Relaxed structures from a DFT study of CH3CHO adsorbed on Ru/Si-terminated CsCl-type RuSi(110)

They can include metastable forms and reference structures, such as a clean host or a free molecule. Learned potentials proposed many of the starting structures, and made any amorphous part.

A slab (C2H4ORu32Si32), relaxed in rev-vdW-DF2 with the first 32 atoms held:
71
Lattice="10.1525 0 0 -3.3842 9.5719 0 0 0 22.5" pbc="T T F"
Ru 0.846 1.196 6
Si 3.384 1.196 6
Ru 5.922 1.196 6
Si 8.46 1.196 6
Si 0 3.59 6
Ru 2.538 3.59 6
Si 5.076 3.59 6
Ru 7.614 3.59 6
Ru -0.846 5.982 6
Si 1.692 5.982 6
Ru 4.23 5.982 6
Si 6.768 5.982 6
Si -1.692 8.375 6
Ru 0.846 8.375 6
Si 3.384 8.375 6
Ru 5.922 8.375 6
Si 0 0 8.072
Ru 2.538 0 8.072
Si 5.076 0 8.072
Ru 7.614 0 8.072
Ru -0.846 2.393 8.072
Si 1.692 2.393 8.072
Ru 4.23 2.393 8.072
Si 6.768 2.393 8.072
Si -1.692 4.786 8.072
Ru 0.846 4.786 8.072
Si 3.384 4.786 8.072
Ru 5.922 4.786 8.072
Ru -2.538 7.179 8.072
Si 0 7.179 8.072
Ru 2.538 7.179 8.072
Si 5.076 7.179 8.072
Ru 0.848 1.204 10.085
Ru 5.915 1.206 10.095
Ru 2.546 3.597 10.089
Ru 7.604 3.593 10.099
Ru -0.849 5.99 10.082
Ru 4.25 5.994 10.128
Ru 0.842 8.388 10.081
Ru 5.948 8.366 10.116
Si 3.388 1.206 10.176
Si 8.457 1.194 10.171
Si 0.001 3.581 10.181
Si 5.083 3.596 10.21
Si 1.687 5.983 10.164
Si 6.778 5.982 10.207
Si -1.665 8.406 10.157
Si 3.371 8.384 10.182
Ru 2.534 0.023 12.117
Ru 7.614 0.011 12.126
Ru 4.207 2.392 12.133
Ru 9.296 2.36 12.126
Ru 0.845 4.781 12.117
Ru 2.478 7.16 12.119
Si -1.642 4.746 12.2
Si 3.366 4.759 12.228
Ru 6.001 4.791 12.162
Ru -2.479 7.149 12.182
Si 6.768 9.541 12.238
Si 1.664 2.386 12.265
Si 6.749 2.413 12.293
Si -0.032 7.169 12.307
Si 1.695 9.558 12.262
Si 4.906 7.236 12.363
O 5.494 6.403 13.802
C 6.784 6.985 14.156
H 6.58 7.989 14.563
H 7.639 5.109 14.861
C 7.477 6.143 15.2
H -1.697 6.581 15.443
H 6.87 6.112 16.122

A slab (C2H4ORu32Si32), relaxed in rev-vdW-DF2 with the first 32 atoms held:
71
Lattice="10.1525 0 0 -3.3842 9.5719 0 0 0 22.5" pbc="T T F"
Ru 0.846 1.196 6
Si 3.384 1.196 6
Ru 5.922 1.196 6
Si 8.46 1.196 6
Si 0 3.59 6
Ru 2.538 3.59 6
Si 5.076 3.59 6
Ru 7.614 3.59 6
Ru -0.846 5.982 6
Si 1.692 5.982 6
Ru 4.23 5.982 6
Si 6.768 5.982 6
Si -1.692 8.375 6
Ru 0.846 8.375 6
Si 3.384 8.375 6
Ru 5.922 8.375 6
Si 0 0 8.072
Ru 2.538 0 8.072
Si 5.076 0 8.072
Ru 7.614 0 8.072
Ru -0.846 2.393 8.072
Si 1.692 2.393 8.072
Ru 4.23 2.393 8.072
Si 6.768 2.393 8.072
Si -1.692 4.786 8.072
Ru 0.846 4.786 8.072
Si 3.384 4.786 8.072
Ru 5.922 4.786 8.072
Ru -2.538 7.179 8.072
Si 0 7.179 8.072
Ru 2.538 7.179 8.072
Si 5.076 7.179 8.072
Ru 0.854 1.208 10.091
Ru 5.933 1.207 10.082
Ru 2.539 3.615 10.117
Ru 7.625 3.591 10.097
Ru -0.834 5.974 10.102
Ru 4.226 6.014 10.091
Ru 0.873 8.372 10.095
Ru 5.933 8.389 10.087
Si 3.386 1.192 10.168
Si 8.466 1.201 10.176
Si 0 3.593 10.21
Si 5.073 3.586 10.187
Si 1.695 5.98 10.205
Si 6.763 5.976 10.172
Si -1.7 8.369 10.178
Si 3.404 8.409 10.156
Ru 7.615 0 12.116
Ru 4.213 2.346 12.124
Ru 9.306 2.361 12.133
Ru 5.913 4.781 12.127
Ru 7.578 7.156 12.125
Ru -0.85 9.555 12.116
Si 1.672 2.361 12.221
Ru 0.822 4.849 12.165
Si -0.053 7.202 12.199
Ru 2.527 7.165 12.19
Si 5.045 7.161 12.231
Si 6.745 2.39 12.261
Si 8.463 4.763 12.287
Si 1.685 9.527 12.301
Si 6.763 9.537 12.269
Si 3.445 4.681 12.45
O 2.451 4.884 13.897
C 2.518 6.325 14.197
H 1.544 6.589 14.633
H 4.61 6.3 14.845
C 3.614 6.604 15.202
H 3.642 7.68 15.428
H 3.409 6.052 16.137

A slab (C2H4ORu32Si32), relaxed in rev-vdW-DF2 with the first 32 atoms held:
71
Lattice="10.1525 0 0 -3.3842 9.5719 0 0 0 22.5" pbc="T T F"
Ru 0.846 1.196 6
Si 3.384 1.196 6
Ru 5.922 1.196 6
Si 8.46 1.196 6
Si 0 3.59 6
Ru 2.538 3.59 6
Si 5.076 3.59 6
Ru 7.614 3.59 6
Ru -0.846 5.982 6
Si 1.692 5.982 6
Ru 4.23 5.982 6
Si 6.768 5.982 6
Si -1.692 8.375 6
Ru 0.846 8.375 6
Si 3.384 8.375 6
Ru 5.922 8.375 6
Si 0 0 8.072
Ru 2.538 0 8.072
Si 5.076 0 8.072
Ru 7.614 0 8.072
Ru -0.846 2.393 8.072
Si 1.692 2.393 8.072
Ru 4.23 2.393 8.072
Si 6.768 2.393 8.072
Si -1.692 4.786 8.072
Ru 0.846 4.786 8.072
Si 3.384 4.786 8.072
Ru 5.922 4.786 8.072
Ru -2.538 7.179 8.072
Si 0 7.179 8.072
Ru 2.538 7.179 8.072
Si 5.076 7.179 8.072
Ru 5.938 8.399 10.047
Ru 0.855 1.205 10.088
Ru 5.916 1.192 10.087
Ru 2.533 3.584 10.098
Ru 7.613 3.591 10.082
Ru -0.857 5.986 10.096
Ru 4.2 5.97 10.064
Ru 0.882 8.344 10.112
Si 3.382 1.196 10.18
Si 8.465 1.2 10.172
Si 0 3.586 10.18
Si 5.077 3.588 10.178
Si 1.681 5.97 10.192
Si 6.738 6.009 10.201
Si -1.698 8.37 10.18
Si 3.422 8.363 10.228
Ru 7.639 0.03 12.121
Ru -0.842 2.394 12.121
Ru 4.227 2.39 12.13
Ru 0.831 4.783 12.125
Ru 5.922 4.788 12.122
Ru 7.576 7.195 12.146
Ru -0.843 9.557 12.115
Si 3.408 4.794 12.202
Ru 2.605 7.16 12.234
Si 1.694 9.571 12.216
Si 1.684 2.373 12.272
Si 6.77 2.403 12.273
Si 8.453 4.784 12.25
Si 0.003 7.177 12.267
Si 6.756 9.548 12.274
Si 5.094 7.156 12.823
C 3.221 7.109 14.372
O 4.662 7.074 14.451
H 2.885 8.113 14.678
H 2.972 5.038 14.992
H 1.538 6.071 15.248
C 2.637 6.047 15.274
H 2.973 6.233 16.31

A slab (C2H4ORu32Si32), relaxed in rev-vdW-DF2 with the first 32 atoms held:
71
Lattice="10.1525 0 0 -3.3842 9.5719 0 0 0 22.5" pbc="T T F"
Ru 0.846 1.196 6
Si 3.384 1.196 6
Ru 5.922 1.196 6
Si 8.46 1.196 6
Si 0 3.59 6
Ru 2.538 3.59 6
Si 5.076 3.59 6
Ru 7.614 3.59 6
Ru -0.846 5.982 6
Si 1.692 5.982 6
Ru 4.23 5.982 6
Si 6.768 5.982 6
Si -1.692 8.375 6
Ru 0.846 8.375 6
Si 3.384 8.375 6
Ru 5.922 8.375 6
Si 0 0 8.072
Ru 2.538 0 8.072
Si 5.076 0 8.072
Ru 7.614 0 8.072
Ru -0.846 2.393 8.072
Si 1.692 2.393 8.072
Ru 4.23 2.393 8.072
Si 6.768 2.393 8.072
Si -1.692 4.786 8.072
Ru 0.846 4.786 8.072
Si 3.384 4.786 8.072
Ru 5.922 4.786 8.072
Ru -2.538 7.179 8.072
Si 0 7.179 8.072
Ru 2.538 7.179 8.072
Si 5.076 7.179 8.072
Ru 0.853 1.206 10.084
Ru 5.931 1.197 10.071
Ru 2.54 3.603 10.071
Ru 7.616 3.599 10.074
Ru -0.849 5.989 10.098
Ru 0.844 8.376 10.076
Ru 5.932 8.38 10.06
Si 3.367 1.18 10.159
Si 8.476 1.202 10.159
Si 0.001 3.588 10.168
Si 5.076 3.579 10.178
Si 1.684 6.002 10.212
Ru 4.243 5.988 10.212
Si 6.774 5.968 10.209
Si -1.704 8.373 10.17
Si 3.376 8.378 10.18
Ru 7.649 0.021 12.086
Ru 4.206 2.333 12.08
Ru -0.841 2.401 12.117
Ru 0.842 4.755 12.118
Ru 7.59 7.198 12.133
Ru 2.461 7.289 12.149
Ru -0.872 9.544 12.12
Si 6.765 2.339 12.244
Ru 6.002 4.652 12.161
Si 0.003 0.027 12.324
Si 5.061 0.018 12.262
Si 1.677 2.358 12.303
Si 3.335 4.68 12.256
Si -1.685 4.803 12.283
Si -0.005 7.162 12.267
Si 5.13 7.268 12.297
O 4.186 6.782 13.706
C 4.223 5.345 13.891
H 5.315 5.044 14.061
H 2.439 5.237 15.106
C 3.5 4.945 15.165
H 3.551 3.854 15.298
H 3.961 5.434 16.037

A slab (C2H4ORu32Si32), relaxed in rev-vdW-DF2 with the first 32 atoms held:
71
Lattice="10.1525 0 0 -3.3842 9.5719 0 0 0 22.5" pbc="T T F"
Ru 0.846 1.196 6
Si 3.384 1.196 6
Ru 5.922 1.196 6
Si 8.46 1.196 6
Si 0 3.59 6
Ru 2.538 3.59 6
Si 5.076 3.59 6
Ru 7.614 3.59 6
Ru -0.846 5.982 6
Si 1.692 5.982 6
Ru 4.23 5.982 6
Si 6.768 5.982 6
Si -1.692 8.375 6
Ru 0.846 8.375 6
Si 3.384 8.375 6
Ru 5.922 8.375 6
Si 0 0 8.072
Ru 2.538 0 8.072
Si 5.076 0 8.072
Ru 7.614 0 8.072
Ru -0.846 2.393 8.072
Si 1.692 2.393 8.072
Ru 4.23 2.393 8.072
Si 6.768 2.393 8.072
Si -1.692 4.786 8.072
Ru 0.846 4.786 8.072
Si 3.384 4.786 8.072
Ru 5.922 4.786 8.072
Ru -2.538 7.179 8.072
Si 0 7.179 8.072
Ru 2.538 7.179 8.072
Si 5.076 7.179 8.072
Ru 5.939 1.216 10.048
Ru 0.845 1.191 10.083
Ru 2.542 3.576 10.097
Ru 7.619 3.597 10.089
Ru -0.853 5.974 10.098
Ru 4.186 5.999 10.108
Ru 0.845 8.339 10.066
Ru 5.914 8.366 10.087
Si 3.42 1.177 10.201
Si 8.463 1.205 10.175
Si -0.002 3.591 10.181
Si 5.073 3.583 10.179
Si 1.684 5.967 10.186
Si 6.768 5.981 10.18
Si -1.694 8.375 10.176
Si 3.362 8.409 10.227
Ru 7.636 0.04 12.125
Ru -0.838 2.405 12.123
Ru 4.262 2.365 12.145
Ru 0.854 4.784 12.126
Ru 5.909 4.784 12.114
Ru 7.61 7.182 12.129
Ru -0.843 9.57 12.121
Si -0.001 7.2 12.205
Ru 2.517 7.242 12.234
Si 5.074 7.174 12.206
Si 0.011 0.011 12.276
Si 1.699 2.39 12.25
Si 6.759 2.381 12.271
Si 3.384 4.794 12.278
Si 8.447 4.779 12.273
Si 5.047 0.008 12.81
C 2.242 7.797 14.37
O 1.731 9.152 14.436
H 1.46 7.13 14.765
H 4.287 8.364 14.868
H 3.882 6.66 15.221
C 3.493 7.688 15.218
H 3.24 7.973 16.256
